Relaxed crystal structures

V8O15 (P-1), relaxed in r2SCAN:
{"group": "P-1", "cell": {"a": 5.439, "b": 6.974, "c": 13.36, "alpha": 102.49, "beta": 97.77, "gamma": 108.84}, "sites": [["V", "2i", 0.1753, 0.1788, 0.4512], ["V", "2i", 0.1852, 0.6818, 0.4549], ["V", "2i", 0.1912, 0.5004, 0.1928], ["V", "2i", 0.2168, 0.0067, 0.1907], ["V", "2i", 0.2746, 0.3409, 0.9418], ["V", "2i", 0.2636, 0.8376, 0.9375], ["V", "2i", 0.3262, 0.6486, 0.6811], ["V", "2i", 0.3141, 0.1576, 0.6867], ["O", "2i", 0.0028, 0.8682, 0.4201], ["O", "2i", 0.0327, 0.4987, 0.3198], ["O", "2i", 0.0794, 0.2076, 0.1559], ["O", "2i", 0.0857, 0.8292, 0.0544], ["O", "2i", 0.1245, 0.5261, 0.8908], ["O", "2i", 0.1437, 0.1457, 0.7871], ["O", "2i", 0.1972, 0.8465, 0.6079], ["O", "2i", 0.2148, 0.4685, 0.5235], ["O", "2i", 0.3218, 0.1872, 0.3422], ["O", "2i", 0.3462, 0.8092, 0.2426], ["O", "2i", 0.3758, 0.5086, 0.0792], ["O", "2i", 0.4032, 0.1355, 0.9767], ["O", "2i", 0.429, 0.8335, 0.8154], ["O", "2i", 0.4621, 0.4584, 0.7179], ["O", "2i", 0.4875, 0.2002, 0.5497]]}

V4O9 (C2/m), relaxed in r2SCAN:
{"group": "C2/m", "cell": {"a": 11.822, "b": 3.636, "c": 13.951, "beta": 97.92}, "sites": [["V", "4i", 0.3729, 0, 0.1281], ["V", "4i", 0.6685, 0, 0.1264], ["V", "4i", 0.4192, 0, 0.3971], ["V", "4i", 0.7161, 0, 0.3973], ["O", "4i", 0.3463, 0, 0.0001], ["O", "4i", 0.2015, 0, 0.1413], ["O", "4i", 0.8441, 0, 0.1411], ["O", "4i", 0.5219, 0, 0.1339], ["O", "4i", 0.4035, 0, 0.2801], ["O", "4i", 0.6879, 0, 0.2811], ["O", "4i", 0.8852, 0, 0.4167], ["O", "4i", 0.2502, 0, 0.4291], ["O", "4i", 0.5677, 0, 0.4328]]}

V3O7 (C2/m), relaxed in r2SCAN:
{"group": "C2/m", "cell": {"a": 19.418, "b": 3.559, "c": 10.27, "beta": 100.6}, "sites": [["V", "2a", 0, 0, 0], ["V", "4i", 0.1824, 0, -0.003], ["V", "4i", 0.0356, 0, 0.3574], ["V", "4i", 0.2193, 0, 0.3589], ["V", "4i", 0.8511, 0, 0.3586], ["O", "2b", 0.5, 0, 0], ["O", "4i", 0.0979, 0, -0.0012], ["O", "4i", 0.2926, 0, -0.0009], ["O", "4i", 0.0202, 0, 0.196], ["O", "4i", 0.2031, 0, 0.1979], ["O", "4i", 0.8336, 0, 0.1955], ["O", "4i", 0.7468, 0, 0.4011], ["O", "4i", 0.9395, 0, 0.3996], ["O", "4i", 0.1386, 0, 0.4047], ["O", "4i", 0.3275, 0, 0.3852], ["O", "4i", 0.5385, 0, 0.3899]]}

V12O29 (P1), relaxed in r2SCAN:
{"group": "P1", "cell": {"a": 7.284, "b": 10.106, "c": 13.37, "alpha": 79.62, "beta": 82.16, "gamma": 90}, "sites": [["V", "1a", 0, 0, 0], ["V", "1a", 0.0021, 0.6384, 0.0485], ["V", "1a", 0.0264, 0.3601, 0.9462], ["V", "1a", 0.0681, 0.6355, 0.7833], ["V", "1a", 0.0703, 0.9946, 0.7444], ["V", "1a", 0.0946, 0.3558, 0.6812], ["V", "1a", 0.1694, 0.634, 0.5104], ["V", "1a", 0.1751, 0.9928, 0.4668], ["V", "1a", 0.1945, 0.3589, 0.4076], ["V", "1a", 0.4663, 0.6367, 0.3214], ["V", "1a", 0.4798, 0.0033, 0.2638], ["V", "1a", 0.4926, 0.3618, 0.2186], ["V", "1a", 0.4962, 0.0008, 0.9925], ["V", "1a", 0.5026, 0.6398, 0.0475], ["V", "1a", 0.5273, 0.3598, 0.9453], ["V", "1a", 0.5643, 0.9955, 0.7294], ["V", "1a", 0.5679, 0.6359, 0.7828], ["V", "1a", 0.5946, 0.3564, 0.6807], ["V", "1a", 0.6696, 0.6343, 0.5105], ["V", "1a", 0.6787, 0.9937, 0.464], ["V", "1a", 0.6945, 0.359, 0.4077], ["V", "1a", 0.9663, 0.6364, 0.3213], ["V", "1a", 0.9765, 0.0012, 0.2676], ["V", "1a", 0.9928, 0.3613, 0.2185], ["O", "1a", 0.0217, 0.4039, 0.089], ["O", "1a", 0.0274, 0.8038, 0.0276], ["O", "1a", 0.0412, 0.1937, 0.9718], ["O", "1a", 0.0633, 0.5902, 0.9217], ["O", "1a", 0.0921, 0.4056, 0.8058], ["O", "1a", 0.0975, 0.8029, 0.7574], ["O", "1a", 0.1063, 0.9973, 0.8657], ["O", "1a", 0.1104, 0.1899, 0.7026], ["O", "1a", 0.1119, 0.9961, 0.5864], ["O", "1a", 0.134, 0.5915, 0.6393], ["O", "1a", 0.1638, 0.4068, 0.5251], ["O", "1a", 0.1732, 0.8006, 0.4851], ["O", "1a", 0.1861, 0.1955, 0.432], ["O", "1a", 0.2065, 0.5965, 0.3591], ["O", "1a", 0.2288, 0.998, 0.2934], ["O", "1a", 0.2337, 0.3838, 0.252], ["O", "1a", 0.2752, 0.9992, 0.0272], ["O", "1a", 0.2774, 0.613, 0.0633], ["O", "1a", 0.3042, 0.3828, 0.9536], ["O", "1a", 0.349, 0.6127, 0.7745], ["O", "1a", 0.3563, 0.9967, 0.701], ["O", "1a", 0.3768, 0.3822, 0.6653], ["O", "1a", 0.4261, 0.6125, 0.4771], ["O", "1a", 0.4274, 0.9972, 0.4411], ["O", "1a", 0.4533, 0.3991, 0.3701], ["O", "1a", 0.4716, 0.7999, 0.2972], ["O", "1a", 0.4845, 0.1951, 0.2449], ["O", "1a", 0.4944, 0.5889, 0.2038], ["O", "1a", 0.5145, 0.9979, 0.8645], ["O", "1a", 0.5214, 0.4028, 0.0898], ["O", "1a", 0.5276, 0.8055, 0.0259], ["O", "1a", 0.53, 0.9999, 0.1432], ["O", "1a", 0.5426, 0.1925, 0.9703], ["O", "1a", 0.5626, 0.5903, 0.9226], ["O", "1a", 0.5922, 0.4055, 0.8065], ["O", "1a", 0.5957, 0.8028, 0.7577], ["O", "1a", 0.6093, 0.1907, 0.7027], ["O", "1a", 0.6347, 0.5915, 0.6396], ["O", "1a", 0.6642, 0.4067, 0.5253], ["O", "1a", 0.674, 0.8005, 0.4858], ["O", "1a", 0.6741, 0.9966, 0.5865], ["O", "1a", 0.6871, 0.1956, 0.4324], ["O", "1a", 0.7059, 0.5964, 0.3594], ["O", "1a", 0.7082, 0.9981, 0.3079], ["O", "1a", 0.7324, 0.3835, 0.252], ["O", "1a", 0.7765, 0.6126, 0.063], ["O", "1a", 0.7838, 0.9982, 0.9865], ["O", "1a", 0.8033, 0.3836, 0.9535], ["O", "1a", 0.8478, 0.9966, 0.7495], ["O", "1a", 0.849, 0.6132, 0.775], ["O", "1a", 0.877, 0.3816, 0.6656], ["O", "1a", 0.927, 0.6121, 0.4769], ["O", "1a", 0.943, 0.9975, 0.4216], ["O", "1a", 0.9537, 0.3992, 0.3696], ["O", "1a", 0.9715, 0.7998, 0.2967], ["O", "1a", 0.9729, 0.9997, 0.1441], ["O", "1a", 0.9856, 0.1955, 0.2434], ["O", "1a", 0.9941, 0.5891, 0.2035]]}

VO2 (P42/mnm), relaxed in r2SCAN:
{"group": "P4_2/mnm", "cell": {"a": 4.54, "c": 2.829}, "sites": [["V", "2a", 0, 0, 0], ["O", "4f", 0.3002, 0.3002, 0]]}

V3O7 (P4/nmm), relaxed in r2SCAN:
{"group": "P4/nmm", "origin": 2, "cell": {"a": 13.863, "c": 3.602}, "sites": [["V", "2c", 0.25, 0.25, 0.1889], ["V", "8i", 0.25, 0.6147, 0.25], ["V", "8j", 0.0668, 0.0668, 0.2509], ["O", "2c", 0.25, 0.25, 0.7406], ["O", "8i", 0.25, 0.656, 0.75], ["O", "8j", 0.0438, 0.0438, 0.75], ["O", "8j", 0.1513, 0.1513, 0.2461], ["O", "16k", 0.041, 0.6567, 0.7497]]}

V3O7 (C2), relaxed in r2SCAN:
{"group": "C2", "cell": {"a": 19.402, "b": 3.605, "c": 21.324, "beta": 111.47}, "sites": [["V", "4c", 0.2767, 0.0043, 0.0657], ["V", "4c", 0.4611, 0.002, 0.0683], ["V", "4c", 0.0937, 0.002, 0.0676], ["V", "4c", 0.3486, 0.0694, 0.2461], ["V", "4c", 0.5332, 0, 0.2486], ["V", "4c", 0.1655, -0.0001, 0.2467], ["V", "4c", 0.4213, 0.0328, 0.4279], ["V", "4c", 0.6071, -0.0024, 0.4304], ["V", "4c", 0.238, -0.0027, 0.4303], ["O", "4c", 0.3723, 0.0031, 0.057], ["O", "4c", 0.1736, 0.0031, 0.057], ["O", "4c", 0.5651, 0.0021, 0.0477], ["O", "4c", 0.9727, 0.0021, 0.0473], ["O", "4c", 0.7674, 0.005, 0.0432], ["O", "4c", 0.31, 0.0113, 0.1492], ["O", "4c", 0.5029, 0.0012, 0.1509], ["O", "4c", 0.1181, 0.0011, 0.1506], ["O", "4c", 0.4471, 0.0071, 0.2467], ["O", "4c", 0.2507, 0.0072, 0.2461], ["O", "4c", 0.6436, 0.0014, 0.2503], ["O", "4c", 0.0577, 0.0014, 0.2503], ["O", "4c", 0.8491, 0.0168, 0.2467], ["O", "4c", 0.388, 0.0093, 0.345], ["O", "4c", 0.5741, -0.0006, 0.3479], ["O", "4c", 0.2065, -0.0007, 0.3486], ["O", "4c", 0.5306, 0.0012, 0.4518], ["O", "4c", 0.3335, 0.0015, 0.4523], ["O", "4c", 0.7237, -0.0012, 0.4509], ["O", "4c", 0.138, -0.001, 0.4428], ["O", "4c", 0.928, -0.0007, 0.4426]]}

V3O7 (C2), relaxed in r2SCAN:
{"group": "C2", "cell": {"a": 9.311, "b": 3.583, "c": 6.806, "beta": 103.53}, "sites": [["V", "4c", 0.1828, 0.01, 0.1462], ["V", "2b", 0, 0.2346, 0.5], ["O", "2a", 0, 0.0101, 0], ["O", "4c", 0.2823, 0.0125, 0.8975], ["O", "4c", 0.399, 0.0101, 0.3258], ["O", "4c", 0.1312, 0.0253, 0.3769]]}
